Relaxed crystal structures

Sb4AsTe7 (P-3m1), relaxed in rev-vdW-DF2:
{"group": "P-3m1", "cell": {"a": 4.372, "c": 22.838}, "sites": [["Sb", "2d", "1/3", "2/3", 0.1547], ["Sb", "2d", "1/3", "2/3", 0.4146], ["As", "1a", 0, 0, 0], ["Te", "1b", 0, 0, 0.5], ["Te", "2c", 0, 0, 0.2273], ["Te", "2d", "1/3", "2/3", 0.6597], ["Te", "2d", "1/3", "2/3", 0.9312]]}

Bi4AsTe7 (P-3m1), relaxed in rev-vdW-DF2:
{"group": "P-3m1", "cell": {"a": 4.459, "c": 23.213}, "sites": [["Bi", "2d", "1/3", "2/3", 0.1537], ["Bi", "2d", "1/3", "2/3", 0.4129], ["As", "1a", 0, 0, 0], ["Te", "1b", 0, 0, 0.5], ["Te", "2c", 0, 0, 0.2262], ["Te", "2d", "1/3", "2/3", 0.6612], ["Te", "2d", "1/3", "2/3", 0.9344]]}

Sb4AsSe7 (P-3m1), relaxed in rev-vdW-DF2:
{"group": "P-3m1", "cell": {"a": 4.112, "c": 21.576}, "sites": [["Sb", "2d", "1/3", "2/3", 0.1552], ["Sb", "2d", "1/3", "2/3", 0.414], ["As", "1a", 0, 0, 0], ["Se", "1b", 0, 0, 0.5], ["Se", "2c", 0, 0, 0.2241], ["Se", "2d", "1/3", "2/3", 0.6573], ["Se", "2d", "1/3", "2/3", 0.9326]]}

Sb4PSe7 (P-3m1), relaxed in rev-vdW-DF2:
{"group": "P-3m1", "cell": {"a": 4.08, "c": 21.488}, "sites": [["Sb", "2d", "1/3", "2/3", 0.1499], ["Sb", "2d", "1/3", "2/3", 0.4129], ["P", "1a", 0, 0, 0], ["Se", "1b", 0, 0, 0.5], ["Se", "2c", 0, 0, 0.2207], ["Se", "2d", "1/3", "2/3", 0.6596], ["Se", "2d", "1/3", "2/3", 0.9366]]}

Sb4PTe7 (P-3m1), relaxed in rev-vdW-DF2:
{"group": "P-3m1", "cell": {"a": 4.34, "c": 22.808}, "sites": [["Sb", "2d", "1/3", "2/3", 0.1502], ["Sb", "2d", "1/3", "2/3", 0.4137], ["P", "1a", 0, 0, 0], ["Te", "1b", 0, 0, 0.5], ["Te", "2c", 0, 0, 0.2241], ["Te", "2d", "1/3", "2/3", 0.6615], ["Te", "2d", "1/3", "2/3", 0.9354]]}

Bi4AsSe7 (P-3m1), relaxed in rev-vdW-DF2:
{"group": "P-3m1", "cell": {"a": 4.197, "c": 21.941}, "sites": [["Bi", "2d", "1/3", "2/3", 0.1545], ["Bi", "2d", "1/3", "2/3", 0.4124], ["As", "1a", 0, 0, 0], ["Se", "1b", 0, 0, 0.5], ["Se", "2c", 0, 0, 0.2238], ["Se", "2d", "1/3", "2/3", 0.6589], ["Se", "2d", "1/3", "2/3", 0.9357]]}
